Relaxed structures from a DFT study of K on Si's site in GeSi3 (P-4m2)

They can include metastable forms and reference structures, such as a clean host or a free molecule. Learned potentials proposed many of the starting structures, and made any amorphous part.

A periodic cell (Ge12KSi35, charge -3), relaxed in r2SCAN:
48
Lattice="-3.8855 -7.7711 -5.4926 3.8855 -7.7711 5.4926 -7.7711 3.8855 5.4926" pbc="T T T"
Si -5.835 -5.836 -2.897
K -1.89 -5.834 -1.622
Si -1.921 -11.622 -1.513
Si -5.836 -7.751 -1.503
Si -5.852 -3.911 -1.515
Si -1.94 -2.823 -0.669
Si -1.881 -8.835 -0.638
Ge -7.746 -3.842 -0.066
Ge -0.036 -11.716 -0.034
Ge -3.952 -7.8 0
Ge -3.976 -3.9 -0.004
Si -0.035 -9.747 1.326
Si -7.769 -5.796 1.319
Si -3.863 -1.934 1.347
Si 0.087 -13.612 1.42
Si -3.93 -9.753 1.363
Si -3.91 -5.844 1.378
Si 0.03 -5.799 1.371
Si -7.836 -1.934 1.382
Si 0.026 -1.885 1.368
Si -5.828 -1.905 2.629
Si -5.865 -9.747 2.721
Si -1.959 -9.718 2.671
Si -9.69 -5.759 2.688
Si -5.858 -5.837 2.714
Si -1.933 -5.829 2.686
Si -1.922 -1.946 2.683
Si -1.945 -7.777 4.01
Si 1.956 -7.8 3.974
Si -1.936 -3.88 4.028
Si -5.811 -3.845 3.99
Si -5.834 0.007 4.003
Si -5.865 -11.673 4.069
Si -5.851 -7.788 4.054
Ge -3.866 -7.805 5.433
Ge 0.015 -7.784 5.407
Ge -3.885 -3.884 5.427
Ge 0.02 -3.906 5.411
Ge -3.879 0.018 5.412
Ge 3.837 -7.728 5.457
Ge -7.646 -3.872 5.526
Ge -7.675 0.052 5.514
Si -3.923 -5.849 6.817
Si -0.041 -5.843 6.822
Si -3.892 -1.934 6.82
Si -5.858 -5.875 8.157
Si -1.99 -5.812 8.175
Si -5.808 -1.933 8.19

A periodic cell (Ge12KSi35, charge -1), relaxed in r2SCAN:
48
Lattice="-3.8855 -7.7711 -5.4926 3.8855 -7.7711 5.4926 -7.7711 3.8855 5.4926" pbc="T T T"
Si -5.789 -5.832 -2.878
K -1.859 -5.839 -1.608
Si -5.829 -7.755 -1.49
Si -5.846 -3.907 -1.505
Si -1.927 -11.608 -1.433
Si -1.944 -3.007 -0.857
Si -1.914 -8.685 -0.838
Ge -7.755 -3.847 -0.073
Ge -0.018 -15.503 -0.02
Ge -0.011 -11.718 -0.008
Ge -3.952 -7.815 0.016
Ge -3.974 -3.849 0.018
Si -7.73 -5.814 1.286
Si 0.14 -13.613 1.434
Si -0.019 -9.771 1.379
Si -3.942 -9.748 1.418
Si -3.871 -5.833 1.373
Si 0.005 -5.814 1.381
Si -7.885 -1.947 1.366
Si -3.897 -1.904 1.403
Si 0.035 -1.872 1.414
Si -9.65 -5.813 2.633
Si -5.901 -1.921 2.643
Si -5.883 -9.742 2.74
Si -1.959 -9.707 2.708
Si -5.837 -5.849 2.696
Si -1.931 -5.828 2.719
Si -1.92 -1.942 2.709
Si -1.949 -7.77 4.044
Si 1.947 -7.792 4.045
Si -5.832 -3.871 3.989
Si -1.943 -3.876 4.049
Si -5.857 0.004 4.008
Si -5.86 -11.687 4.06
Si -5.852 -7.781 4.053
Ge -3.887 -7.81 5.434
Ge -0.004 -7.765 5.449
Ge -3.906 -3.882 5.432
Ge -3.894 -0.003 5.408
Ge -7.667 -3.927 5.543
Ge -0.003 -3.884 5.46
Ge -7.68 0.079 5.554
Si -3.89 -5.846 6.809
Si -3.905 -1.937 6.834
Si -0.015 -5.83 6.851
Si -5.828 -5.838 8.13
Si -1.977 -5.822 8.182
Si -5.816 -1.929 8.229

A periodic cell (Ge12KSi35, charge -1, atomic moments summing to 0.8 μB), relaxed in r2SCAN:
48
Lattice="-3.8855 -7.7711 -5.4926 3.8855 -7.7711 5.4926 -7.7711 3.8855 5.4926" pbc="T T T"
Si -5.747 -5.83 -2.866
K -1.897 -5.877 -1.648
Si -1.939 -11.625 -1.486
Si -5.818 -7.748 -1.475
Si -5.807 -3.893 -1.504
Si -1.9 -2.961 -0.809
Si -1.905 -8.798 -0.692
Ge -7.753 -3.875 -0.1
Ge -3.948 -7.802 0.031
Ge -3.95 -3.84 0.028
Si 0.124 -13.612 1.304
Si -7.776 -5.802 1.305
Si -7.866 -1.937 1.277
Si -3.935 -9.751 1.4
Si -0.028 -9.754 1.351
Si -3.891 -5.82 1.377
Si 0.015 -5.813 1.387
Si -3.947 -1.902 1.413
Si 0 -1.884 1.409
Si -5.877 -9.743 2.727
Si -1.956 -9.707 2.691
Si -9.69 -5.782 2.676
Si -5.858 -5.819 2.686
Si -1.938 -5.82 2.71
Si -5.936 -1.912 2.681
Si -1.958 -1.937 2.723
Si -5.857 -11.691 4.036
Si -5.855 -7.763 4.016
Si -1.94 -7.771 4.029
Si 1.945 -7.803 3.997
Si -5.839 -3.867 4.01
Si -5.842 0.017 4.019
Si -1.941 -3.88 4.052
Ge -7.791 -7.787 5.43
Ge -3.895 -7.769 5.401
Ge 0.009 -7.782 5.433
Ge -3.899 -3.877 5.427
Ge 0.016 -3.89 5.439
Ge -3.883 0.01 5.418
Ge -7.668 -3.892 5.544
Ge -7.655 0.055 5.56
Si -3.885 -5.838 6.807
Si 0.022 -5.837 6.826
Si -3.898 -1.938 6.826
Si -5.829 -5.846 8.127
Si -1.945 -5.827 8.159
Si -5.811 -1.939 8.208
Ge -3.912 -3.897 10.926

A periodic cell (Ge12KSi35, charge +1), relaxed in r2SCAN:
48
Lattice="-3.8855 -7.7711 -5.4926 3.8855 -7.7711 5.4926 -7.7711 3.8855 5.4926" pbc="T T T"
K -2.887 -5.959 -2.856
Si -5.997 -5.818 -2.803
Si -5.784 -7.757 -1.462
Si -1.899 -11.599 -1.391
Si -5.791 -3.889 -1.433
Si -1.786 -3.621 -1.226
Si -1.816 -8.183 -1.098
Ge -3.866 -11.654 -0.006
Ge -7.698 -7.751 -0.021
Ge -3.87 -7.785 0.01
Ge -11.563 -3.942 -0.034
Ge -3.829 -3.906 -0.026
Ge -7.702 -3.839 0.026
Si -1.085 -13.609 0.532
Si -3.885 -9.74 1.424
Si -7.667 -5.816 1.369
Si -3.818 -5.83 1.4
Si -3.831 -1.951 1.392
Si 0.05 -1.92 1.436
Si 0.021 -9.754 1.477
Si 0.058 -5.821 1.452
Si -7.743 -1.925 1.488
Si -9.625 -5.771 2.668
Si -5.758 -5.833 2.749
Si -5.777 -1.942 2.729
Si -1.895 -1.946 2.732
Si -5.823 -9.708 2.754
Si -1.943 -9.698 2.756
Si -1.894 -5.825 2.758
Si -5.75 -11.651 4.085
Si -5.763 -7.773 4.089
Si -1.93 -7.765 4.095
Si 1.993 -7.71 4.144
Si -5.748 -3.885 4.071
Si -1.908 -3.874 4.079
Si -5.749 0.007 4.073
Ge -7.715 -7.698 5.446
Ge -3.846 -7.789 5.531
Ge 0.008 -7.783 5.49
Ge -3.837 -3.875 5.496
Ge -7.613 -3.904 5.58
Ge -7.615 0.009 5.567
Si -3.889 -5.815 6.882
Si -0.138 -5.836 6.879
Si -3.855 -1.923 6.877
Si -5.796 -5.82 8.239
Si -2.008 -5.816 8.258
Si -5.763 -1.901 8.261

A periodic cell (Ge12KSi35, charge +3, atomic moments summing to 0.7 μB), relaxed in r2SCAN:
48
Lattice="-3.8855 -7.7711 -5.4926 3.8855 -7.7711 5.4926 -7.7711 3.8855 5.4926" pbc="T T T"
Si -5.917 -5.849 -2.732
Si -1.956 -11.646 -1.388
Si -5.835 -7.785 -1.411
Si -5.797 -3.885 -1.443
Si -1.938 -8.242 -1.032
Si -1.918 -3.44 -1.04
Ge -7.755 -3.952 -0.05
Ge -3.894 -11.647 0.017
Ge -7.769 -7.765 0.004
Ge -3.949 -7.752 0.048
Ge -3.931 -3.891 0.058
Si -0.788 -13.626 0.816
Si -7.131 -1.935 0.973
Si -3.902 -9.731 1.431
Si -7.722 -5.839 1.407
Si -3.857 -5.828 1.448
Si -3.849 -1.923 1.449
Si -0.018 -9.744 1.473
Si 0.008 -5.831 1.455
Si 0.007 -1.936 1.458
K -9.858 -1.966 2.432
Si -5.856 -9.711 2.733
Si -9.679 -5.821 2.703
Si -1.968 -9.693 2.766
Si -5.808 -5.832 2.763
Si -1.92 -5.805 2.769
Si -1.915 -1.955 2.778
Si -5.768 -1.943 2.828
Si -5.81 -11.644 4.05
Si -5.827 -7.789 4.065
Si -1.915 -7.75 4.087
Si 1.947 -7.735 4.132
Si -5.817 -3.918 4.107
Si -1.941 -3.882 4.112
Si -5.812 0.037 4.093
Ge -7.761 -7.696 5.448
Ge -0.003 -7.769 5.525
Ge -3.892 -7.697 5.456
Ge -3.885 -3.88 5.505
Ge -7.717 3.792 5.451
Ge -7.699 -3.897 5.575
Ge -7.68 -0.012 5.566
Si -3.893 -5.809 6.912
Si -0.067 -5.819 6.901
Si -3.897 -1.936 6.881
Si -5.828 -5.812 8.228
Si -1.98 -5.822 8.245
Si -5.806 -1.927 8.25

A periodic cell (Ge12KSi35, charge -2, atomic moments summing to 0.4 μB), relaxed in r2SCAN:
48
Lattice="-3.8855 -7.7711 -5.4926 3.8855 -7.7711 5.4926 -7.7711 3.8855 5.4926" pbc="T T T"
Si -5.812 -5.838 -2.892
K -1.882 -5.827 -1.613
Si -1.924 -11.614 -1.472
Si -5.83 -7.755 -1.497
Si -5.851 -3.913 -1.517
Si -1.884 -8.766 -0.713
Si -1.953 -2.898 -0.728
Ge -7.748 -3.843 -0.069
Ge -0.027 -11.711 -0.018
Ge -3.952 -7.814 0.014
Ge -3.987 -3.887 0.011
Si -0.032 -9.75 1.348
Si -7.746 -5.804 1.304
Si 0.115 -13.609 1.425
Si -3.948 -9.755 1.398
Si -3.893 -5.844 1.379
Si 0.019 -5.8 1.38
Si -7.86 -1.946 1.381
Si -3.866 -1.921 1.363
Si 0.045 -1.871 1.403
Si -5.857 -1.914 2.627
Si -5.88 -9.746 2.739
Si -1.965 -9.711 2.687
Si -9.659 -5.781 2.673
Si -5.847 -5.845 2.71
Si -1.933 -5.829 2.706
Si -1.915 -1.947 2.696
Si -1.95 -7.775 4.029
Si 1.951 -7.788 4.002
Si -5.814 -3.855 3.986
Si -1.939 -3.881 4.044
Si -5.847 -0.001 4.006
Si -5.865 -11.683 4.07
Si -5.853 -7.785 4.061
Ge -3.877 -7.811 5.441
Ge 0.007 -7.773 5.423
Ge -3.896 -3.888 5.435
Ge 0.011 -3.897 5.44
Ge -3.886 0.008 5.412
Ge 3.846 -7.728 5.466
Ge -7.641 -3.884 5.536
Ge -7.673 0.073 5.545
Si -3.913 -5.853 6.823
Si -0.032 -5.841 6.837
Si -3.898 -1.936 6.827
Si -5.852 -5.859 8.157
Si -1.986 -5.821 8.184
Si -5.811 -1.927 8.209

A periodic cell (Ge12KSi35, atomic moments summing to 0.4 μB), relaxed in r2SCAN:
48
Lattice="-3.8855 -7.7711 -5.4926 3.8855 -7.7711 5.4926 -7.7711 3.8855 5.4926" pbc="T T T"
K -2.902 -5.937 -2.834
Si -5.991 -5.83 -2.777
Si -1.888 -11.588 -1.458
Si -5.792 -7.761 -1.436
Si -5.791 -3.875 -1.437
Si -1.776 -3.62 -1.216
Si -1.832 -8.143 -1.1
Ge -3.828 -11.653 -0.022
Ge -3.877 -7.805 0.034
Ge -7.711 -7.747 -0.004
Ge -11.578 -3.941 -0.007
Ge -3.826 -3.906 -0.02
Ge -7.694 -3.826 0.022
Si -1.12 -13.608 0.546
Si -3.895 -9.747 1.426
Si -7.681 -5.796 1.372
Si -3.827 -5.839 1.403
Si 0.07 -5.841 1.442
Si -3.835 -1.952 1.396
Si 0.055 -1.918 1.438
Si 0.047 -9.75 1.452
Si -7.788 -1.905 1.498
Si -1.927 -9.703 2.728
Si -9.633 -5.78 2.68
Si -1.887 -5.828 2.749
Si -5.79 -1.938 2.713
Si -1.895 -1.943 2.739
Si -5.821 -9.724 2.767
Si -5.767 -5.83 2.755
Si -5.765 -11.657 4.101
Si -5.764 -7.779 4.092
Si -1.919 -7.771 4.077
Si 1.997 -7.72 4.149
Si -5.752 -3.873 4.066
Si -1.889 -3.88 4.076
Si -5.752 0.005 4.07
Ge -7.737 -7.698 5.428
Ge -3.828 -7.794 5.52
Ge 0.01 -7.788 5.491
Ge -3.827 -3.87 5.486
Ge -7.614 -3.918 5.572
Ge -7.609 0.004 5.577
Si -3.882 -5.814 6.875
Si -0.114 -5.831 6.872
Si -3.853 -1.928 6.881
Si -5.787 -5.826 8.242
Si -1.996 -5.814 8.252
Si -5.762 -1.913 8.262

A periodic cell (Ge12KSi35, atomic moments summing to 1.2 μB), relaxed in r2SCAN:
48
Lattice="-3.8855 -7.7711 -5.4926 3.8855 -7.7711 5.4926 -7.7711 3.8855 5.4926" pbc="T T T"
K -2.686 -6.531 -2.779
Si -5.931 -5.779 -2.723
Si -1.92 -11.685 -1.437
Si -5.795 -7.749 -1.426
Si -1.807 -3.888 -1.448
Si -5.797 -3.833 -1.387
Si -1.879 -8.58 -0.808
Ge -3.786 -3.851 -0.053
Ge -3.855 -11.635 0.005
Ge -7.719 -7.703 0.004
Ge -3.923 -7.773 0.088
Ge -7.731 -3.754 0.059
Si -0.867 -13.529 0.755
Si 0.038 -9.692 1.419
Si -7.707 -5.75 1.384
Si -3.835 -5.766 1.386
Si 0.048 -5.76 1.394
Si -3.841 -1.923 1.388
Si 0.03 -1.895 1.407
Si -3.9 -9.726 1.455
Si -7.748 -1.799 1.487
Si -1.919 -9.68 2.746
Si -9.669 -5.879 2.693
Si -5.775 -5.787 2.74
Si -1.89 -5.789 2.727
Si -5.776 -1.883 2.728
Si -1.903 -1.921 2.735
Si -5.831 -9.7 2.786
Si 1.932 -7.825 4.011
Si -5.789 -11.623 4.118
Si -5.75 -7.735 4.076
Si -1.901 -7.725 4.063
Si -1.9 -3.855 4.076
Si -5.765 -3.835 4.055
Si -5.766 0.046 4.086
Ge -7.721 -7.647 5.415
Ge 0.03 -7.762 5.48
Ge -3.811 -7.727 5.493
Ge -7.644 -3.838 5.537
Ge -3.841 -3.834 5.484
Ge -7.701 0.06 5.488
Si -3.877 -5.778 6.87
Si -0.059 -5.813 6.887
Si -3.847 -1.894 6.879
Si -5.799 -5.884 8.217
Si -1.973 -5.785 8.249
Si -5.785 -1.97 8.221
Ge -3.916 -3.93 10.892

A periodic cell (Ge12KSi35, charge +2, atomic moments summing to 0.4 μB), relaxed in r2SCAN:
48
Lattice="-3.8855 -7.7711 -5.4926 3.8855 -7.7711 5.4926 -7.7711 3.8855 5.4926" pbc="T T T"
K -2.756 -5.979 -2.839
Si -5.971 -5.821 -2.775
Si -5.789 -7.766 -1.452
Si -1.923 -11.618 -1.406
Si -5.795 -3.872 -1.434
Si -1.812 -3.57 -1.175
Si -1.832 -8.231 -1.057
Ge -3.874 -11.649 -0.008
Ge -3.885 -7.782 0.018
Ge -7.701 -7.749 -0.011
Ge -7.729 -3.875 0.004
Ge -3.853 -3.899 -0.009
Si -0.97 -13.597 0.642
Si -3.891 -9.741 1.422
Si -7.685 -5.822 1.384
Si -3.829 -5.829 1.406
Si -7.579 -1.914 1.361
Si -3.842 -1.935 1.394
Si 0.03 -1.909 1.441
Si 0.006 -9.759 1.465
Si 0.045 -5.822 1.45
Si -5.826 -9.709 2.748
Si -1.95 -9.695 2.749
Si -9.645 -5.788 2.674
Si -5.77 -5.828 2.749
Si -1.91 -1.948 2.741
Si -1.905 -5.82 2.755
Si -5.753 -1.94 2.785
Si -5.781 -11.644 4.077
Si -5.778 -7.775 4.074
Si -1.92 -7.763 4.082
Si 1.961 -7.754 4.089
Si -5.754 -3.9 4.091
Si -1.914 -3.876 4.08
Si -5.753 0.024 4.092
Ge -7.732 -7.687 5.426
Ge -7.731 3.81 5.422
Ge 0.01 -7.774 5.487
Ge -3.854 -7.744 5.496
Ge -3.835 -3.868 5.498
Ge -7.624 -3.899 5.581
Ge -7.623 0.007 5.571
Si -3.881 -5.803 6.882
Si -0.111 -5.828 6.876
Si -3.856 -1.921 6.879
Si -5.807 -5.831 8.206
Si -5.772 -1.916 8.245
Si -1.993 -5.818 8.253

A periodic cell (Ge12KSi35, charge -3), relaxed in r2SCAN:
48
Lattice="-3.8855 -7.7711 -5.4926 3.8855 -7.7711 5.4926 -7.7711 3.8855 5.4926" pbc="T T T"
K -3.84 -5.785 -3.027
Si -6.809 -5.796 -2.114
Si -1.877 -11.626 -1.47
Si -5.877 -7.811 -1.396
Si -1.872 -7.831 -1.363
Si -5.881 -3.789 -1.368
Si -1.869 -3.792 -1.357
Ge -3.842 -11.633 -0.089
Ge -3.875 -7.769 -0.026
Ge -7.849 -3.829 -0.031
Ge -3.869 -3.833 -0.018
Ge 0.036 -7.84 0.053
Si 0.002 -9.847 1.337
Si -7.778 -5.801 1.33
Si 0.021 -5.816 1.338
Si -7.798 -1.863 1.335
Si 0.048 -1.793 1.347
Si -3.895 -9.719 1.364
Si -3.869 -5.797 1.355
Si -3.877 -1.906 1.403
Si -5.843 -9.718 2.693
Si -1.933 -9.704 2.688
Si -9.703 -5.801 2.717
Si -5.824 -5.8 2.672
Si -1.915 -5.813 2.705
Si 1.913 -5.849 2.734
Si -5.877 -1.91 2.696
Si -1.899 -1.916 2.681
Si -8.685 -1.91 3.471
Si -5.885 -11.672 4.004
Si -1.94 -7.766 4.022
Si 1.981 -7.816 4.028
Si -5.886 -7.744 3.993
Si -5.856 -3.863 4.019
Si -1.927 -3.858 4.022
Si -5.845 0.035 4.015
Ge 0.032 -7.787 5.415
Ge -3.924 -7.742 5.389
Ge -3.9 -3.885 5.431
Ge -7.776 -11.441 5.471
Ge -7.755 -7.973 5.465
Ge -3.935 -0.036 5.493
Ge -7.72 0.103 5.542
Si -3.926 -5.837 6.824
Si -0.039 -5.824 6.764
Si -3.932 -1.989 6.883
Si -1.946 -5.812 8.133
Si -5.856 -5.849 8.18

A periodic cell (Ge12KSi35, charge -1), relaxed in r2SCAN:
48
Lattice="-3.8855 -7.7711 -5.4926 3.8855 -7.7711 5.4926 -7.7711 3.8855 5.4926" pbc="T T T"
K -3.837 -5.835 -3.006
Si -6.816 -5.803 -2.087
Si -1.947 -11.647 -1.523
Si -5.88 -7.812 -1.356
Si -1.857 -7.826 -1.326
Si -5.89 -3.801 -1.336
Si -1.922 -3.78 -1.328
Ge -3.868 -7.766 -0.019
Ge -7.836 -3.827 0.017
Ge -3.901 -3.841 0.025
Si -3.867 -9.733 1.329
Si -0.015 -5.857 1.304
Si -7.775 -5.812 1.343
Si 0.014 -9.994 1.385
Si -3.878 -5.82 1.381
Si -7.789 -1.863 1.392
Si -3.875 -1.908 1.419
Si 0.043 -1.697 1.383
Si -5.81 -9.732 2.639
Si -1.939 -9.745 2.694
Si -5.84 -5.811 2.687
Si -1.917 -5.826 2.704
Si 1.883 -5.843 2.673
Si -9.684 -5.749 2.72
Si -5.857 -1.915 2.719
Si -1.908 -1.892 2.701
Si -8.679 -1.882 3.529
Si -5.799 -11.656 3.979
Si -5.827 -7.796 3.974
Si -1.931 -7.782 4.017
Si 1.892 -7.779 3.992
Si -5.857 -3.882 4.033
Si -1.92 -3.868 4.014
Si -5.836 0.032 4.03
Ge -7.772 -11.492 5.291
Ge -7.772 -8.063 5.32
Ge -3.902 -7.777 5.403
Ge 0.001 -7.792 5.442
Ge -3.894 -3.895 5.415
Ge 0.03 -3.88 5.399
Ge -3.938 -0.042 5.513
Ge -7.745 0.118 5.501
Ge -7.724 -4.068 5.553
Si -3.91 -5.843 6.805
Si -0.038 -5.822 6.787
Si -3.928 -2.011 6.877
Si -1.958 -5.836 8.128
Si -5.821 -5.875 8.175

A periodic cell (Ge12KSi35, charge +1, atomic moments summing to 0.8 μB), relaxed in r2SCAN:
48
Lattice="-3.8855 -7.7711 -5.4926 3.8855 -7.7711 5.4926 -7.7711 3.8855 5.4926" pbc="T T T"
K -3.845 -5.845 -3.086
Si -6.662 -5.825 -2.256
Si -1.957 -11.666 -1.51
Si -5.89 -7.83 -1.36
Si -5.897 -3.814 -1.357
Si -1.867 -7.839 -1.336
Si -1.898 -3.788 -1.328
Ge -3.878 -7.747 -0.03
Ge -7.84 -3.857 0.014
Ge -3.898 -3.882 -0.006
Si -3.878 -9.722 1.316
Si -0.005 -5.828 1.341
Si -7.716 -1.891 1.346
Si 0.008 -9.922 1.375
Si -7.766 -5.823 1.366
Si -3.876 -5.825 1.382
Si -3.862 -1.933 1.377
Si 0.039 -1.735 1.383
Si -5.808 -9.725 2.642
Si -1.951 -9.739 2.675
Si -9.686 -5.781 2.708
Si -5.826 -5.82 2.692
Si -1.924 -5.829 2.703
Si -5.801 -1.936 2.711
Si -1.919 -1.914 2.689
Si -8.84 -1.91 3.347
Si -5.815 -11.651 3.987
Si -5.807 -7.796 3.984
Si -1.93 -7.789 4.015
Si 1.895 -7.789 3.997
Si -5.82 -3.896 4.039
Si -1.922 -3.875 4.018
Si -5.828 0.018 4.037
Ge -7.765 -7.934 5.307
Ge -3.886 -7.763 5.408
Ge -0.005 -7.81 5.431
Ge -3.872 -3.888 5.426
Ge 0.019 -3.87 5.405
Ge -7.709 -3.988 5.52
Ge -3.94 -0.036 5.521
Ge -7.723 0.115 5.512
Si -3.913 -5.837 6.811
Si -0.089 -5.831 6.758
Si -3.916 -1.996 6.876
Si -1.982 -5.84 8.145
Si -5.824 -5.875 8.168
Si -5.868 -1.965 8.173
Ge -3.895 -3.745 10.783

A periodic cell (Ge12KSi35, charge +3), relaxed in r2SCAN:
48
Lattice="-3.8855 -7.7711 -5.4926 3.8855 -7.7711 5.4926 -7.7711 3.8855 5.4926" pbc="T T T"
K -3.914 -5.729 -3.724
Si -6.513 -5.828 -2.311
Si -2 -11.659 -1.494
Si -5.856 -7.825 -1.351
Si -1.939 -7.839 -1.359
Si -5.846 -3.827 -1.369
Si -1.949 -3.814 -1.362
Ge -3.882 -11.63 -0.031
Ge -3.89 -7.745 0.013
Ge -7.807 -3.905 0.04
Ge -3.889 -3.896 0.013
Si -0.017 -9.779 1.427
Si -3.897 -9.71 1.364
Si -7.743 -5.849 1.404
Si -3.854 -5.82 1.397
Si -0.013 -5.836 1.392
Si -7.683 -1.923 1.371
Si -3.862 -1.949 1.386
Si 0.001 -1.877 1.415
Si -5.827 -9.72 2.702
Si -1.979 -9.709 2.715
Si -9.703 -5.805 2.687
Si -5.789 -5.811 2.712
Si -1.928 -5.827 2.744
Si -1.944 -1.941 2.727
Si -5.763 -1.944 2.761
Si -9.074 -1.942 3.197
Si -5.777 -11.66 4.025
Si -5.739 -7.778 4.018
Si 1.877 -7.792 4.008
Si -1.935 -7.776 4.059
Si -5.799 -3.899 4.075
Si -1.93 -3.882 4.064
Si -5.82 0.009 4.075
Ge -7.754 -7.388 5.125
Ge -3.858 -7.758 5.48
Ge -0.005 -7.821 5.463
Ge -7.732 -3.907 5.488
Ge -3.863 -3.896 5.47
Ge -7.75 0.008 5.493
Ge -3.925 -0.035 5.54
Si -0.071 -5.84 6.788
Si -3.89 -5.829 6.853
Si -3.895 -1.988 6.894
Si -5.818 -5.861 8.169
Si -1.958 -5.851 8.194
Si -5.835 -1.964 8.198
Ge -3.888 -4.188 10.68

A periodic cell (Ge12KSi35, charge +3, atomic moments summing to 0.8 μB), relaxed in r2SCAN:
48
Lattice="-3.8855 -7.7711 -5.4926 3.8855 -7.7711 5.4926 -7.7711 3.8855 5.4926" pbc="T T T"
K -3.822 -5.8 -3.8
Si -6.467 -5.83 -2.307
Si -2.01 -11.645 -1.491
Si -5.829 -7.831 -1.362
Si -1.932 -7.834 -1.357
Si -1.975 -3.802 -1.361
Si -5.852 -3.823 -1.349
Ge -3.885 -11.63 -0.016
Ge -3.879 -7.751 0.014
Ge -7.81 -3.886 0.039
Ge -3.901 -3.892 0.029
Si -0.032 -9.754 1.443
Si -3.896 -9.709 1.376
Si -7.745 -5.846 1.381
Si -3.855 -5.827 1.402
Si -0.013 -5.841 1.397
Si -7.677 -1.918 1.386
Si -3.845 -1.946 1.394
Si 0.002 -1.918 1.422
Si -5.844 -9.716 2.694
Si -1.987 -9.707 2.74
Si -9.689 -5.798 2.682
Si -5.804 -5.813 2.707
Si -5.759 -1.951 2.74
Si -1.935 -1.954 2.735
Si -1.93 -5.833 2.751
Si -9.013 -1.918 3.26
Si -5.778 -11.658 4.016
Si -5.754 -7.783 4.023
Si 1.851 -7.774 4.011
Si -1.939 -7.774 4.08
Si -5.804 -3.897 4.065
Si -1.93 -3.892 4.075
Si -5.818 0.001 4.052
Ge -7.766 -7.345 5.129
Ge -3.874 -7.758 5.49
Ge -0.014 -7.805 5.49
Ge -7.736 -3.902 5.478
Ge -3.876 -3.89 5.466
Ge -7.757 -0.02 5.459
Ge -3.916 -0.023 5.505
Si -0.063 -5.83 6.821
Si -3.912 -5.82 6.852
Si -3.902 -1.974 6.875
Si -5.833 -5.842 8.179
Si -1.985 -5.849 8.185
Si -5.83 -1.947 8.192
Ge -3.904 -4.285 10.633

A periodic cell (Ge12KSi35, charge -2, atomic moments summing to 0.5 μB), relaxed in r2SCAN:
48
Lattice="-3.8855 -7.7711 -5.4926 3.8855 -7.7711 5.4926 -7.7711 3.8855 5.4926" pbc="T T T"
K -3.837 -5.798 -3.022
Si -6.806 -5.801 -2.101
Si -1.925 -11.638 -1.501
Si -5.877 -7.811 -1.375
Si -5.884 -3.795 -1.354
Si -1.87 -7.824 -1.348
Si -1.883 -3.788 -1.334
Ge -3.873 -7.763 -0.022
Ge -7.841 -3.821 -0.009
Ge -3.882 -3.833 0
Si -3.879 -9.719 1.345
Si -7.774 -5.801 1.334
Si 0 -5.811 1.322
Si 0.016 -9.897 1.362
Si -3.875 -5.803 1.368
Si -7.794 -1.86 1.362
Si -3.876 -1.904 1.409
Si 0.052 -1.725 1.374
Si -5.825 -9.725 2.664
Si -1.934 -9.723 2.692
Si -9.687 -5.773 2.722
Si -5.833 -5.806 2.681
Si -1.918 -5.816 2.707
Si 1.895 -5.848 2.703
Si -5.867 -1.911 2.707
Si -1.905 -1.9 2.692
Si -8.681 -1.9 3.499
Si -5.843 -11.663 3.99
Si -5.851 -7.771 3.983
Si -1.934 -7.772 4.019
Si 1.932 -7.797 4.012
Si -5.854 -3.869 4.024
Si -1.925 -3.861 4.018
Si -5.844 0.034 4.026
Ge -7.776 -11.438 5.378
Ge -7.771 -7.97 5.385
Ge -3.911 -7.754 5.397
Ge 0.014 -7.785 5.432
Ge -3.898 -3.884 5.424
Ge 0.031 -3.868 5.406
Ge -7.73 -3.983 5.543
Ge -3.937 -0.033 5.503
Ge -7.726 0.147 5.537
Si -3.915 -5.835 6.814
Si -0.037 -5.819 6.779
Si -3.931 -1.994 6.88
Si -1.952 -5.825 8.134
Si -5.833 -5.864 8.183

A periodic cell (Ge12KSi35, atomic moments summing to 0.4 μB), relaxed in r2SCAN:
48
Lattice="-3.8855 -7.7711 -5.4926 3.8855 -7.7711 5.4926 -7.7711 3.8855 5.4926" pbc="T T T"
K -3.667 -5.844 -3.037
Si -6.572 -5.814 -2.314
Si -1.963 -11.663 -1.524
Si -5.878 -7.816 -1.369
Si -1.844 -7.841 -1.316
Si -5.893 -3.818 -1.348
Si -1.883 -3.798 -1.325
Ge -3.865 -7.756 -0.031
Ge -7.852 -3.853 0.001
Ge -3.885 -3.866 -0.003
Si -3.879 -9.727 1.315
Si -0.014 -5.848 1.292
Si 0.009 -10.002 1.393
Si -7.786 -5.818 1.359
Si -3.883 -5.823 1.375
Si -7.781 -1.893 1.364
Si -3.881 -1.924 1.391
Si 0.04 -1.678 1.392
Si -5.82 -9.722 2.625
Si -1.951 -9.753 2.681
Si -9.693 -5.759 2.73
Si -5.841 -5.813 2.683
Si -1.919 -5.828 2.687
Si -5.854 -1.927 2.703
Si -1.922 -1.895 2.68
Si -8.609 -1.914 3.543
Si -5.835 -11.641 3.977
Si -5.83 -7.796 3.97
Si -1.938 -7.786 4.008
Si 1.886 -7.772 3.981
Si -5.859 -3.888 4.029
Si -1.928 -3.869 4.002
Si -5.853 0.03 4.026
Ge -7.798 -11.45 5.297
Ge -7.781 -8.038 5.306
Ge -3.905 -7.786 5.394
Ge -0.011 -7.806 5.43
Ge -3.894 -3.893 5.401
Ge 0.011 -3.874 5.397
Ge -3.948 -0.02 5.495
Ge -7.731 0.151 5.526
Ge -7.716 -4.069 5.558
Si -3.937 -5.844 6.793
Si -0.11 -5.827 6.77
Si -3.927 -1.99 6.849
Si -2.016 -5.83 8.14
Si -5.888 -1.957 8.145
Si -5.829 -5.888 8.187
